Relaxed structures from a DFT study of these cases:
- the sublimation Al2(C4H7O2)2(Et)4(s) → Al2(C4H7O2)2(Et)4(g) (C4H7O2 has SMILES CC(=O)C(C)[O-]); molecular crystal, 2 formula units per primitive cell, an ordered model of a disordered crystal
- the sublimation 1/2 Al2(C4H7O2)2(Et)4(s) → AlC8H17O2(g) (C4H7O2 has SMILES CC(=O)C(C)[O-]); molecular crystal, 2 formula units per primitive cell, an ordered model of a disordered crystal
- solid Al2(C4H7O2)2(Et)4 (C4H7O2 has SMILES CC(=O)C(C)[O-]); molecular crystal, 2 formula units per primitive cell, an ordered model of a disordered crystal
- gaseous Al2(C4H7O2)2(Et)4 (C4H7O2 has SMILES CC(=O)C(C)[O-]); 2 formula units per primitive cell, an ordered model of a disordered crystal
- gaseous AlC8H17O2, the monomer of Al2(C4H7O2)2(Et)4 (C4H7O2 has SMILES CC(=O)C(C)[O-]); 2 formula units per primitive cell, an ordered model of a disordered crystal

They can include metastable forms, forms that only their symmetry keeps from distorting, and reference structures, such as a clean host or a free molecule. Many lattices were held, and may come from another functional.

The crystal (AlC8H17O2), relaxed in rev-vdW-DF2 with the lattice free:
{"group": "P-1", "cell": {"a": 6.999, "b": 8.816, "c": 16.535, "alpha": 84.78, "beta": 87.99, "gamma": 78.43}, "sites": [["Al", "2i", 0.1433, 0.4152, 0.4406], ["Al", "2i", 0.3868, 0.1094, 0.9349], ["C", "2i", 0.0257, 0.284, 0.3728], ["C", "2i", 0.044, 0.3671, 0.9112], ["C", "2i", 0.0838, 0.2224, 0.6684], ["C", "2i", 0.123, 0.2223, 0.9685], ["C", "2i", 0.1279, 0.7967, 0.5825], ["C", "2i", 0.1576, 0.7757, 0.8117], ["C", "2i", 0.2001, 0.3171, 0.6105], ["C", "2i", 0.2592, 0.864, 0.8627], ["C", "2i", 0.2737, 0.9322, 0.1743], ["C", "2i", 0.3549, 0.5186, 0.3916], ["C", "2i", 0.3597, 0.2128, 0.5658], ["C", "2i", 0.3742, 0.7843, 0.936], ["C", "2i", 0.4243, 0.456, 0.3095], ["C", "2i", 0.4445, 0.8047, 0.1495], ["C", "2i", 0.47, 0.3542, 0.0871], ["C", "2i", 0.4901, 0.9056, 0.3891], ["H", "2i", 0.0113, 0.1491, 0.634], ["H", "2i", 0.0214, 0.1403, 0.9696], ["H", "2i", 0.0288, 0.6978, 0.2998], ["H", "2i", 0.0377, 0.3377, 0.8479], ["H", "2i", 0.0431, 0.6393, 0.6796], ["H", "2i", 0.0556, 0.8546, 0.7708], ["H", "2i", 0.0626, 0.8798, 0.532], ["H", "2i", 0.0808, 0.6971, 0.85], ["H", "2i", 0.104, 0.5717, 0.0721], ["H", "2i", 0.1243, 0.2552, 0.0314], ["H", "2i", 0.1396, 0.4531, 0.9105], ["H", "2i", 0.1404, 0.1965, 0.3457], ["H", "2i", 0.1752, 0.8903, 0.221], ["H", "2i", 0.1778, 0.1483, 0.7144], ["H", "2i", 0.1827, 0.9833, 0.1216], ["H", "2i", 0.1991, 0.863, 0.6221], ["H", "2i", 0.2459, 0.7126, 0.5555], ["H", "2i", 0.2666, 0.7015, 0.775], ["H", "2i", 0.2675, 0.7415, 0.9794], ["H", "2i", 0.2743, 0.3876, 0.6469], ["H", "2i", 0.3065, 0.6461, 0.3837], ["H", "2i", 0.3068, 0.4832, 0.2643], ["H", "2i", 0.3259, 0.0294, 0.1986], ["H", "2i", 0.3511, 0.9212, 0.4234], ["H", "2i", 0.3673, 0.3162, 0.1329], ["H", "2i", 0.384, 0.7087, 0.1281], ["H", "2i", 0.3874, 0.4066, 0.0327], ["H", "2i", 0.452, 0.4958, 0.7188], ["H", "2i", 0.4623, 0.9816, 0.6151], ["H", "2i", 0.464, 0.5565, 0.8886], ["H", "2i", 0.4695, 0.2477, 0.7964], ["H", "2i", 0.4709, 0.8752, 0.3273], ["H", "2i", 0.4713, 0.3281, 0.316], ["H", "2i", 0.4794, 0.4959, 0.4334], ["O", "2i", 0.0819, 0.414, 0.5515], ["O", "2i", 0.2552, 0.0053, 0.847], ["O", "2i", 0.3576, 0.2281, 0.4903], ["O", "2i", 0.455, 0.8976, 0.9699]]}

A free molecule (2 Al, 16 C, 34 H and 4 O atoms), relaxed in rev-vdW-DF2:
56
pbc="F F F"
H 2.188 -3.865 3.058
H 3.572 -2.831 2.605
H 2.96 -4.007 1.43
H -2.188 3.865 -3.058
H -3.572 2.831 -2.605
H -2.96 4.007 -1.43
H 3.419 -0.718 -0.887
H 4.078 -1.953 0.216
H 3.567 -0.353 0.852
H -3.419 0.718 0.887
H -4.078 1.953 -0.216
H -3.567 0.353 -0.852
H 0.81 2.583 3.444
H 0.818 2.321 1.687
H 1.718 1.231 2.744
H -3.141 -1.293 2.964
H -1.884 -2.461 3.384
H -3.354 -3.005 2.55
H -0.81 -2.583 -3.444
H -0.818 -2.321 -1.687
H -1.718 -1.231 -2.744
H 3.141 1.293 -2.964
H 1.884 2.461 -3.384
H 3.354 3.005 -2.55
H 1.728 -2.496 -0.388
H -1.728 2.496 0.388
H -1.372 1.502 2.747
H -0.464 0.399 3.766
H -1.438 -2.864 0.903
H -2.668 -1.689 0.482
H 1.372 -1.502 -2.747
H 0.464 -0.399 -3.766
H 1.438 2.864 -0.903
H 2.668 1.689 -0.482
O 0.773 -1.854 2.398
O -0.773 1.854 -2.398
C 1.723 -2.266 1.719
C -1.723 2.266 -1.719
O 0.948 -0.663 0.185
O -0.948 0.663 -0.185
C 2.655 -3.317 2.231
C -2.655 3.317 -2.231
C 3.338 -1.144 0.122
C -3.338 1.144 -0.122
C 0.777 1.804 2.662
C -2.61 -2.19 2.6
C -0.777 -1.804 -2.662
C 2.61 2.19 -2.6
C 1.913 -1.667 0.337
C -1.913 1.667 -0.337
C -0.452 0.882 2.772
C -1.912 -1.924 1.253
C 0.452 -0.882 -2.772
C 1.912 1.924 -1.253
Al -0.526 -0.492 1.339
Al 0.526 0.492 -1.339

A free molecule (2 Al, 16 C, 34 H and 4 O atoms), relaxed in rev-vdW-DF2:
56
pbc="F F F"
H 0.825 3.42 3.996
H 2.098 3.866 2.827
H 2.361 2.473 3.892
H -0.5 -3.892 -3.793
H -1.838 -4.195 -2.65
H -1.995 -2.877 -3.825
H 2.745 2.507 0.153
H 3.605 0.959 0.373
H 3.689 2.199 1.649
H -3.297 -1.075 -0.439
H -3.405 -2.376 -1.651
H -2.519 -2.645 -0.113
H -1.104 3.888 -1.827
H 0.196 2.702 -1.6
H -0.28 3.763 -0.263
H -3.726 0.222 3.379
H -3.93 0.734 1.693
H -2.966 1.718 2.799
H 1.552 -3.445 2.496
H 0.616 -1.945 2.325
H 0.259 -3.328 1.289
H 0.715 -0.667 -3.777
H 0.473 0.919 -3.017
H 1.785 0.677 -4.185
H 2.112 0.372 2.285
H -1.735 -0.68 -2.358
H -2.151 1.629 -1.499
H -2.526 2.638 -0.111
H -1.262 -0.175 2.985
H -2.199 -1.14 1.864
H 2.923 -1.741 1.215
H 2.538 -3.099 0.172
H 2.753 0.671 -1.869
H 2.923 -0.932 -2.571
O -0.239 2.248 1.999
O 0.536 -2.609 -1.849
C 0.963 2.154 2.281
C -0.652 -2.493 -2.184
O 0.946 0.528 0.578
O -0.621 -0.749 -0.612
C 1.593 3.02 3.324
C -1.276 -3.411 -3.186
C 3.036 1.743 0.891
C -2.752 -1.91 -0.899
C -0.674 3.17 -1.106
C -3.201 0.677 2.521
C 1.087 -2.767 1.758
C 1.245 0.202 -3.347
C 1.786 1.124 1.528
C -1.46 -1.384 -1.537
C -1.69 2.119 -0.618
C -1.934 -0.095 2.107
C 2.078 -2.244 0.701
C 2.172 -0.214 -2.19
Al -0.922 0.751 0.607
Al 1.243 -1.008 -0.611

A free molecule (1 Al, 8 C, 17 H and 2 O atoms), relaxed in rev-vdW-DF2:
28
pbc="F F F"
H 0.896 1.818 2.979
H 1.142 2.941 1.617
H 2.513 1.969 2.183
H 2.962 1.339 -1.772
H 2.912 2.438 -0.365
H 1.447 2.19 -1.375
H -2.476 1.612 -2.48
H -0.727 1.31 -2.503
H -1.505 1.921 -1.031
H -2.706 -2.96 0.42
H -2.134 -2.302 1.959
H -1.954 -4.032 1.616
H 2.839 0.082 0.387
H -2.024 -0.876 -2.272
H -2.784 -0.282 -0.81
H 0.276 -2.851 1.287
H -0.298 -3.512 -0.233
O -0.093 0.349 1.139
O 1.278 -0.485 -0.858
C 1.024 0.91 1.047
C 1.426 1.956 2.029
C 2.336 1.704 -0.948
C -1.633 1.226 -1.88
C -1.894 -3.027 1.163
C 1.914 0.484 -0.102
C -1.849 -0.219 -1.399
C -0.521 -2.739 0.527
Al -0.364 -0.963 -0.324

A free molecule (1 Al, 8 C, 17 H and 2 O atoms), relaxed in rev-vdW-DF2:
28
pbc="F F F"
H 2.368 -2.114 1.399
H 2.933 -0.453 1.708
H 3.362 -1.231 0.172
H 1.813 2.147 0.422
H 2.173 2.32 -1.315
H 3.262 1.351 -0.282
H -1.766 2.792 2.583
H -0.688 2.784 1.173
H -0.478 1.582 2.46
H -1.77 -3.176 -2.482
H -0.503 -2.881 -1.281
H -0.674 -1.794 -2.672
H 1.824 -0.137 -1.646
H -2.955 1.758 0.599
H -2.736 0.552 1.853
H -2.957 -1.051 -1.789
H -2.76 -2.093 -0.392
O 0.202 -0.891 0.816
O 0.034 0.776 -1.121
C 1.32 -0.575 0.348
C 2.569 -1.144 0.927
C 2.213 1.63 -0.463
C -1.235 2.133 1.875
C -1.242 -2.38 -1.93
C 1.33 0.411 -0.802
C -2.177 1.173 1.127
C -2.191 -1.481 -1.116
Al -1.271 -0.008 -0.173
